Relaxed crystal structures

KHf2S4 (P2/m), relaxed in r2SCAN+rVV10:
{"group": "P2/m", "cell": {"a": 6.224, "b": 3.64, "c": 7.877, "beta": 105.59}, "sites": [["K", "1a", 0, 0, 0], ["Hf", "1f", 0, 0.5, 0.5], ["Hf", "1g", 0.5, 0, 0.5], ["S", "2m", 0.2335, 0, 0.6945], ["S", "2n", 0.2696, 0.5, 0.3043]]}

InTa2S4 (Pmm2), relaxed in r2SCAN+rVV10:
{"group": "Pmm2", "cell": {"a": 3.335, "b": 7.816, "c": 5.772}, "sites": [["In", "1a", 0, 0, 0.6667], ["Ta", "1b", 0, 0.5, 0.0277], ["Ta", "1d", 0.5, 0.5, 0.5195], ["S", "2g", 0, 0.2997, 0.3564], ["S", "2h", 0.5, 0.3029, 0.8567]]}

InTa2S4 (R-3m), relaxed in r2SCAN+rVV10:
{"group": "R-3m", "cell": {"a": 3.316, "c": 44.236}, "sites": [["In", "3a", 0, 0, 0], ["Ta", "6c", 0, 0, 0.4323], ["S", "6c", 0, 0, 0.0636], ["S", "6c", 0, 0, 0.1336]]}

BaHf2S4 (P2/m), relaxed in r2SCAN+rVV10:
{"group": "P2/m", "cell": {"a": 6.19, "b": 3.719, "c": 7.681, "beta": 106.58}, "sites": [["Ba", "1a", 0, 0, 0], ["Hf", "1f", 0, 0.5, 0.5], ["Hf", "1g", 0.5, 0, 0.5], ["S", "2m", 0.2381, 0, 0.7008], ["S", "2n", 0.2719, 0.5, 0.2981]]}

InTa2S4 (P3m1), relaxed in r2SCAN+rVV10:
{"group": "P3m1", "cell": {"a": 3.327, "c": 14.757}, "sites": [["In", "1a", 0, 0, 0], ["Ta", "1b", "1/3", "2/3", 0.2915], ["Ta", "1b", "1/3", "2/3", 0.6941], ["S", "1a", 0, 0, 0.1859], ["S", "1a", 0, 0, 0.3954], ["S", "1c", "2/3", "1/3", 0.5904], ["S", "1a", 0, 0, 0.7991]]}

CaHf2S4 (R-3m), relaxed in r2SCAN+rVV10:
{"group": "R-3m", "cell": {"a": 3.663, "c": 36.949}, "sites": [["Ca", "3a", 0, 0, 0], ["Hf", "6c", 0, 0, 0.4224], ["S", "6c", 0, 0, 0.1268], ["S", "6c", 0, 0, 0.2862]]}

CaHf2S4 (P2/m), relaxed in r2SCAN+rVV10:
{"group": "P2/m", "cell": {"a": 6.186, "b": 3.648, "c": 6.885, "beta": 107.64}, "sites": [["Ca", "1a", 0, 0, 0], ["Hf", "1f", 0, 0.5, 0.5], ["Hf", "1g", 0.5, 0, 0.5], ["S", "2m", 0.2452, 0, 0.7274], ["S", "2n", 0.2621, 0.5, 0.2685]]}

NaHf2S4 (P2/m), relaxed in r2SCAN+rVV10:
{"group": "P2/m", "cell": {"a": 6.222, "b": 3.616, "c": 7.051, "beta": 107.17}, "sites": [["Na", "1a", 0, 0, 0], ["Hf", "1f", 0, 0.5, 0.5], ["Hf", "1g", 0.5, 0, 0.5], ["S", "2m", 0.2415, 0, 0.7196], ["S", "2n", 0.2613, 0.5, 0.2781]]}

TlTa2S4 (R-3m), relaxed in r2SCAN+rVV10:
{"group": "R-3m", "cell": {"a": 3.332, "c": 45.423}, "sites": [["Tl", "3a", 0, 0, 0], ["Ta", "6c", 0, 0, 0.4341], ["S", "6c", 0, 0, 0.0665], ["S", "6c", 0, 0, 0.1344]]}
